Relaxed structures from a DFT study of these cases:
- Mo in place of one N atom in the top plane of the TiN(100) surface
- Mo in place of one N atom 2.1 Å below the TiN(100) surface
- Mo in place of one N atom 4.3 Å below the TiN(100) surface

They can include metastable forms, forms that only their symmetry keeps from distorting, and reference structures, such as a clean host or a free molecule. Many lattices were held, and may come from another functional. Learned potentials proposed many of the starting structures, and made any amorphous part.

A slab (1 Mo, 47 N and 48 Ti atoms), relaxed in rev-vdW-DF2 with the first 32 atoms held:
96
Lattice="8.4645 0 0 0 8.4645 0 0 0 24.1" pbc="T T F"
N 0 0 5.5
Ti 2.116 0 5.5
N 4.232 0 5.5
Ti 6.348 0 5.5
Ti 0 2.116 5.5
N 2.116 2.116 5.5
Ti 4.232 2.116 5.5
N 6.348 2.116 5.5
N 0 4.232 5.5
Ti 2.116 4.232 5.5
N 4.232 4.232 5.5
Ti 6.348 4.232 5.5
Ti 0 6.348 5.5
N 2.116 6.348 5.5
Ti 4.232 6.348 5.5
N 6.348 6.348 5.5
Ti 0 0 7.616
N 2.116 0 7.616
Ti 4.232 0 7.616
N 6.348 0 7.616
N 0 2.116 7.616
Ti 2.116 2.116 7.616
N 4.232 2.116 7.616
Ti 6.348 2.116 7.616
Ti 0 4.232 7.616
N 2.116 4.232 7.616
Ti 4.232 4.232 7.616
N 6.348 4.232 7.616
N 0 6.348 7.616
Ti 2.116 6.348 7.616
N 4.232 6.348 7.616
Ti 6.348 6.348 7.616
N 0 0 9.734
N 4.232 0 9.736
Ti 0 2.116 9.722
N 2.116 2.116 9.736
Ti 4.232 2.116 9.719
N 6.349 2.116 9.736
N 0 4.233 9.734
Ti 2.114 4.235 9.723
N 4.232 4.232 9.736
Ti 6.351 4.235 9.723
Ti 0 6.348 9.721
N 2.116 6.348 9.734
Ti 4.232 6.348 9.722
N 6.349 6.348 9.734
Ti 2.114 8.462 9.723
Ti 6.351 8.462 9.723
N 2.117 0.001 11.815
N 6.347 0.001 11.815
N 0 2.116 11.813
N 4.232 2.116 11.804
N 2.117 4.231 11.815
N 6.347 4.231 11.815
N 0 6.348 11.829
N 4.232 6.348 11.813
Ti 0 0.003 11.862
Ti 4.232 0.006 11.857
Ti 2.122 2.116 11.856
Ti 6.342 2.116 11.857
Ti 0 4.229 11.862
Ti 4.232 4.226 11.857
Ti 2.119 6.348 11.862
Ti 6.345 6.348 11.862
Ti 0 2.116 13.901
Ti 4.232 2.116 13.898
Ti 2.095 4.253 13.919
Ti 6.369 4.253 13.919
Ti 0 6.348 13.921
Ti 4.232 6.348 13.901
Ti 2.095 8.444 13.919
Ti 6.369 8.443 13.919
N 4.232 0.002 13.96
N 2.118 2.116 13.96
N 6.346 2.116 13.96
N 0 4.239 13.98
N 4.232 4.23 13.96
N 2.109 6.348 13.98
N 6.355 6.348 13.98
N 0 8.458 13.98
Ti 4.232 0.019 15.931
Ti 2.136 2.116 15.931
Ti 6.328 2.116 15.931
Ti 4.232 4.212 15.931
Ti 0 0.058 15.992
Ti 0 4.174 15.992
Ti 2.174 6.348 15.992
Ti 6.29 6.348 15.992
N 2.157 0.041 16.07
N 6.307 0.041 16.069
N 0 2.116 16.132
N 4.232 2.116 16.098
N 2.157 4.191 16.07
N 6.307 4.191 16.069
N 4.232 6.348 16.132
Mo 0 6.348 17.204

A slab (1 Mo, 47 N and 48 Ti atoms), relaxed in rev-vdW-DF2 with the first 32 atoms held:
96
Lattice="8.4645 0 0 0 8.4645 0 0 0 24.1" pbc="T T F"
N 0 0 5.5
Ti 2.116 0 5.5
N 4.232 0 5.5
Ti 6.348 0 5.5
Ti 0 2.116 5.5
N 2.116 2.116 5.5
Ti 4.232 2.116 5.5
N 6.348 2.116 5.5
N 0 4.232 5.5
Ti 2.116 4.232 5.5
N 4.232 4.232 5.5
Ti 6.348 4.232 5.5
Ti 0 6.348 5.5
N 2.116 6.348 5.5
Ti 4.232 6.348 5.5
N 6.348 6.348 5.5
Ti 0 0 7.616
N 2.116 0 7.616
Ti 4.232 0 7.616
N 6.348 0 7.616
N 0 2.116 7.616
Ti 2.116 2.116 7.616
N 4.232 2.116 7.616
Ti 6.348 2.116 7.616
Ti 0 4.232 7.616
N 2.116 4.232 7.616
Ti 4.232 4.232 7.616
N 6.348 4.232 7.616
N 0 6.348 7.616
Ti 2.116 6.348 7.616
N 4.232 6.348 7.616
Ti 6.348 6.348 7.616
N 2.115 6.349 9.609
Ti 6.346 0.002 9.731
N 8.461 0.003 9.737
Ti 2.132 0.061 9.685
Ti 8.462 2.119 9.731
Ti 2.125 4.207 9.739
Ti 4.258 6.34 9.739
Ti 8.404 6.332 9.685
N 4.24 0.001 9.755
N 2.121 2.131 9.756
Ti 4.243 2.123 9.751
N 6.353 2.112 9.757
N -0.001 4.225 9.755
N 4.231 4.234 9.769
Ti 6.341 4.221 9.75
N 6.333 6.343 9.756
Ti 1.966 6.499 11.542
N 2.133 0.026 11.805
N 0.01 2.097 11.845
N 8.438 6.332 11.805
N 6.368 8.454 11.845
Ti 2.143 2.085 11.885
N 4.252 2.106 11.863
Ti 6.356 2.108 11.898
Ti 0.028 4.199 11.904
Ti 4.237 4.228 11.917
N 6.358 4.213 11.863
N 2.104 4.258 11.907
Ti 6.38 6.322 11.885
N 4.206 6.361 11.906
Ti 4.266 8.436 11.904
Ti 0.007 8.458 11.886
Mo 2.595 5.869 13.644
N 4.347 0.013 14.047
Ti 0.011 2.001 13.972
Ti 4.286 2.071 13.993
N 6.388 2.076 14.024
N 8.451 4.117 14.048
Ti 6.394 4.179 13.993
Ti 0.113 6.268 13.965
N 0.085 8.379 14.002
Ti 2.197 8.352 13.965
Ti 6.463 8.454 13.972
N 2.166 1.886 14.058
N 4.232 4.232 14.07
N 6.579 6.299 14.058
Ti 1.987 3.833 14.164
Ti 4.632 6.478 14.164
Ti 6.418 2.047 16.018
Ti 4.287 4.178 16.032
Ti 0.098 8.367 16
Ti 2.197 1.97 16.084
Ti 0.049 4.13 16.062
Ti 2.205 6.259 16.117
Ti 6.494 6.268 16.084
Ti 4.334 8.415 16.062
N 0.053 2.005 16.19
N 4.31 2.044 16.208
N 6.42 4.154 16.208
N 0.104 6.252 16.204
N 2.212 8.361 16.204
N 6.459 8.411 16.19
N 2.168 4.079 16.28
N 4.385 6.296 16.28

A slab (1 Mo, 47 N and 48 Ti atoms), relaxed in rev-vdW-DF2 with the first 32 atoms held:
96
Lattice="8.4645 0 0 0 8.4645 0 0 0 24.1" pbc="T T F"
N 0 0 5.5
Ti 2.116 0 5.5
N 4.232 0 5.5
Ti 6.348 0 5.5
Ti 0 2.116 5.5
N 2.116 2.116 5.5
Ti 4.232 2.116 5.5
N 6.348 2.116 5.5
N 0 4.232 5.5
Ti 2.116 4.232 5.5
N 4.232 4.232 5.5
Ti 6.348 4.232 5.5
Ti 0 6.348 5.5
N 2.116 6.348 5.5
Ti 4.232 6.348 5.5
N 6.348 6.348 5.5
Ti 0 0 7.616
N 2.116 0 7.616
Ti 4.232 0 7.616
N 6.348 0 7.616
N 0 2.116 7.616
Ti 2.116 2.116 7.616
N 4.232 2.116 7.616
Ti 6.348 2.116 7.616
Ti 0 4.232 7.616
N 2.116 4.232 7.616
Ti 4.232 4.232 7.616
N 6.348 4.232 7.616
N 0 6.348 7.616
Ti 2.116 6.348 7.616
N 4.232 6.348 7.616
Ti 6.348 6.348 7.616
N 0 0 9.739
N 4.231 0 9.741
Ti 6.345 0.002 9.725
N 2.116 2.112 9.734
Ti 4.233 2.117 9.724
N 6.347 2.117 9.736
Ti 8.462 2.12 9.725
N 0 4.234 9.741
Ti 2.117 4.233 9.741
N 4.233 4.232 9.738
Ti 6.348 4.232 9.724
Ti 0.003 6.347 9.735
N 2.116 6.348 9.722
Ti 4.232 6.348 9.741
N 6.353 6.349 9.734
Ti 2.118 8.462 9.735
N 6.347 0.007 11.812
N 4.232 2.116 11.812
N 8.457 2.117 11.812
N 2.116 4.233 11.824
N 6.349 4.232 11.812
N 4.232 6.349 11.824
Ti 2.111 6.354 11.775
Ti 2.113 2.102 11.853
Ti 6.345 2.119 11.855
Ti 0.02 4.253 11.88
Ti 4.212 4.253 11.872
N 0.007 6.353 11.852
Ti 6.363 6.351 11.853
Ti 0.016 8.448 11.872
Ti 4.211 8.444 11.88
N 2.112 8.457 11.852
Ti 6.331 0.004 13.904
N 8.445 0.02 13.943
Ti 4.212 2.107 13.911
Ti 8.461 2.133 13.904
Ti 2.111 4.173 13.901
Ti 6.358 4.252 13.911
Ti 4.292 6.354 13.901
Ti 2.093 0.008 13.988
N 2.105 2.102 13.981
N 6.334 2.131 13.964
N 0.005 4.25 13.975
N 4.236 4.228 13.958
N 6.363 6.359 13.981
Ti 8.457 6.371 13.988
N 4.215 8.46 13.975
Ti 8.318 0.147 15.936
Ti 6.297 2.168 15.939
Ti 0.02 4.229 15.946
Ti 4.232 4.233 15.933
Mo 2.22 6.244 15.925
Ti 4.236 8.445 15.946
Ti 2.135 2.15 15.969
Ti 6.315 6.33 15.969
N 6.305 0.034 16.113
N 4.222 2.107 16.115
N 8.43 2.16 16.113
N 2.134 4.164 16.084
N 6.357 4.242 16.115
N 4.3 6.331 16.084
N 0.018 6.425 16.237
N 2.04 8.447 16.237
Ti 1.163 7.301 17.698

A slab (1 Mo, 47 N and 48 Ti atoms), relaxed in rev-vdW-DF2 with the first 32 atoms held:
96
Lattice="8.4645 0 0 0 8.4645 0 0 0 24.1" pbc="T T F"
N 0 0 5.5
Ti 2.116 0 5.5
N 4.232 0 5.5
Ti 6.348 0 5.5
Ti 0 2.116 5.5
N 2.116 2.116 5.5
Ti 4.232 2.116 5.5
N 6.348 2.116 5.5
N 0 4.232 5.5
Ti 2.116 4.232 5.5
N 4.232 4.232 5.5
Ti 6.348 4.232 5.5
Ti 0 6.348 5.5
N 2.116 6.348 5.5
Ti 4.232 6.348 5.5
N 6.348 6.348 5.5
Ti 0 0 7.616
N 2.116 0 7.616
Ti 4.232 0 7.616
N 6.348 0 7.616
N 0 2.116 7.616
Ti 2.116 2.116 7.616
N 4.232 2.116 7.616
Ti 6.348 2.116 7.616
Ti 0 4.232 7.616
N 2.116 4.232 7.616
Ti 4.232 4.232 7.616
N 6.348 4.232 7.616
N 0 6.348 7.616
Ti 2.116 6.348 7.616
N 4.232 6.348 7.616
Ti 6.348 6.348 7.616
Ti 6.401 0.004 9.7
N 2.072 2.147 9.682
Ti 8.399 2.124 9.679
Ti 2.12 4.284 9.701
Ti 4.24 6.282 9.679
Ti 0.013 6.361 9.722
N 4.263 8.42 9.682
N 0.022 0.014 9.752
Ti 2.119 0.003 9.756
Ti 4.231 2.115 9.753
N 6.322 2.109 9.763
N 4.226 4.206 9.763
Ti 6.334 4.218 9.756
N 8.449 4.251 9.756
N 6.367 6.333 9.756
N 2.13 6.37 9.752
Ti 1.812 2.344 11.664
Ti 4.46 8.161 11.664
N 2.199 0.083 11.831
Ti 0.027 0.023 11.906
Ti 6.338 2.135 11.922
N 8.337 2.152 11.869
Ti 4.251 4.222 11.923
N 6.344 4.228 11.888
N 2.083 4.322 11.851
Ti 8.423 4.321 11.926
N 4.268 6.221 11.869
Ti 6.437 6.306 11.925
N 0.047 6.396 11.851
Ti 2.139 6.375 11.906
N 6.438 8.432 11.851
Mo 3.8 1.684 12.379
N 0.066 0.064 14.021
Ti 2.19 0.074 13.975
N 4.32 0.115 14.044
Ti 6.4 0.084 14.004
Ti 0.063 2.172 14.023
N 2.231 2.204 14.044
N 0.068 4.306 14.041
Ti 2.2 4.284 14.004
Ti 6.407 4.291 14.028
Ti 0.079 6.428 13.976
N 2.18 6.415 14.021
Ti 4.288 6.412 14.023
N 6.422 6.417 14.041
N 6.467 2.191 14.14
N 4.307 4.351 14.14
Ti 4.463 2.348 14.423
Ti 0.095 0.064 16.01
Ti 0.093 4.331 16.023
Ti 2.18 6.443 16.009
Ti 6.447 6.442 16.023
Ti 4.305 0.072 16.086
Ti 2.188 2.189 16.086
N 2.198 0.082 16.184
N 6.444 0.07 16.211
N 0.101 2.195 16.218
Ti 6.5 2.183 16.159
N 2.186 4.328 16.211
N 6.455 4.339 16.241
Ti 4.299 4.384 16.16
N 0.082 6.43 16.172
N 4.311 6.45 16.218
N 4.32 2.204 16.451

A slab (1 Mo, 47 N and 48 Ti atoms), relaxed in rev-vdW-DF2 with the first 32 atoms held:
96
Lattice="8.4645 0 0 0 8.4645 0 0 0 24.1" pbc="T T F"
N 0 0 5.5
Ti 2.116 0 5.5
N 4.232 0 5.5
Ti 6.348 0 5.5
Ti 0 2.116 5.5
N 2.116 2.116 5.5
Ti 4.232 2.116 5.5
N 6.348 2.116 5.5
N 0 4.232 5.5
Ti 2.116 4.232 5.5
N 4.232 4.232 5.5
Ti 6.348 4.232 5.5
Ti 0 6.348 5.5
N 2.116 6.348 5.5
Ti 4.232 6.348 5.5
N 6.348 6.348 5.5
Ti 0 0 7.616
N 2.116 0 7.616
Ti 4.232 0 7.616
N 6.348 0 7.616
N 0 2.116 7.616
Ti 2.116 2.116 7.616
N 4.232 2.116 7.616
Ti 6.348 2.116 7.616
Ti 0 4.232 7.616
N 2.116 4.232 7.616
Ti 4.232 4.232 7.616
N 6.348 4.232 7.616
N 0 6.348 7.616
Ti 2.116 6.348 7.616
N 4.232 6.348 7.616
Ti 6.348 6.348 7.616
Ti 4.045 2.303 9.51
Ti 0.039 2.087 9.744
N 2.08 2.107 9.736
Ti 2.101 4.248 9.745
Ti 6.395 4.205 9.747
N 4.242 4.269 9.736
Ti 4.261 6.31 9.744
Ti 2.143 8.418 9.747
N 4.237 0.005 9.817
N 6.343 2.111 9.817
N 0.015 4.215 9.78
Ti 0.011 6.338 9.754
N 2.133 6.333 9.78
N 6.37 6.327 9.782
N 0.022 8.443 9.782
Ti 6.384 8.429 9.75
Mo 4.833 1.516 11.43
Ti 2.218 2.035 11.934
N 0.217 2.058 11.886
N 2.213 4.135 11.883
Ti 4.313 4.13 11.934
Ti 0.138 4.245 11.938
N 6.472 4.24 11.919
N 4.29 6.132 11.886
Ti 2.103 6.211 11.938
N 0.034 6.314 11.882
N 2.109 8.341 11.919
N 6.371 8.442 11.925
Ti 6.417 6.279 11.953
Ti 0.07 8.396 11.953
Ti 6.763 2.286 12.187
Ti 4.063 8.05 12.187
Ti 2.241 4.107 14.009
Ti 0.053 6.295 14.016
Ti 6.412 8.401 14.032
Ti 0.165 2.022 14.097
N 2.243 2.017 14.066
Ti 4.333 2.015 14.068
N 4.331 4.106 14.066
N 0.111 4.171 14.084
Ti 6.421 4.19 14.075
N 2.177 6.238 14.084
Ti 4.326 6.184 14.097
N 6.422 6.289 14.077
N 0.06 8.391 14.077
Ti 2.158 8.392 14.075
N 6.494 2.069 14.17
N 4.28 8.319 14.17
Ti 2.196 2.029 16.073
Ti 6.469 2.051 16.114
Ti 0.106 4.164 16.058
Ti 4.319 4.153 16.073
Ti 2.184 6.243 16.058
Ti 6.444 6.259 16.066
Ti 4.297 8.344 16.113
Ti 0.09 8.369 16.066
N 4.331 2.018 16.223
N 2.206 4.143 16.221
N 0.086 6.262 16.219
N 6.439 8.374 16.238
N 0.098 2.036 16.258
N 6.441 4.151 16.26
N 4.313 6.251 16.258
N 2.197 8.372 16.26
